Relaxed structures: Be2PN3

In Be2PN3, every P atom was replaced by As or Sb. Each began in the structure of Be2PN3, and the atoms and the lattice relaxed within its symmetry.

Be2AsN3 (Cmc21), relaxed in LDA (GPAW):
{"group": "Cmc2_1", "cell": {"a": 8.637, "b": 4.978, "c": 4.71}, "sites": [["As", "4a", 0, 0.3142, 0.9871], ["Be", "8b", 0.1734, 0.1633, 0.4987], ["N", "4a", 0, 0.3294, 0.3786], ["N", "8b", 0.1713, 0.16, 0.8677]]}

Be2SbN3 (Cmc21), relaxed in LDA (GPAW):
{"group": "Cmc2_1", "cell": {"a": 8.983, "b": 5.139, "c": 4.869}, "sites": [["Be", "8b", 0.178, 0.1655, 0.4972], ["N", "4a", 0, 0.3139, 0.4016], ["N", "8b", 0.1829, 0.145, 0.8567], ["Sb", "4a", 0, 0.3007, 0.989]]}

Be2SbN3 (Cmc21), held on the lattice of Be2PN3, relaxed in r2SCAN (VASP) (doubtful: two programs disagree under PBEsol):
{"group": "Cmc2_1", "cell": {"a": 8.432, "b": 4.874, "c": 4.561}, "sites": [["Be", "8b", 0.1791, 0.1714, 0.5044], ["N", "4a", 0, 0.3108, 0.5811], ["N", "8b", 0.1894, 0.132, 0.1513], ["Sb", "4a", 0, 0.2912, 0.0092]]}

Be2SbN3 (Cmc21), held on the lattice of Be2PN3, relaxed in PBEsol (VASP) (doubtful: two programs disagree under PBEsol):
{"group": "Cmc2_1", "cell": {"a": 8.425, "b": 4.87, "c": 4.564}, "sites": [["Be", "8b", 0.1787, 0.1734, 0.5047], ["N", "4a", 0, 0.3102, 0.5779], ["N", "8b", 0.1905, 0.1291, 0.1531], ["Sb", "4a", 0, 0.2889, 0.008]]}

Be2SbN3 (Cmc21), held on the lattice of Be2PN3, relaxed in LDA (GPAW):
{"group": "Cmc2_1", "cell": {"a": 8.375, "b": 4.842, "c": 4.542}, "sites": [["Be", "8b", 0.1782, 0.173, 0.5046], ["N", "4a", 0, 0.3136, 0.5827], ["N", "8b", 0.1881, 0.1319, 0.1511], ["Sb", "4a", 0, 0.2904, 0.0074]]}
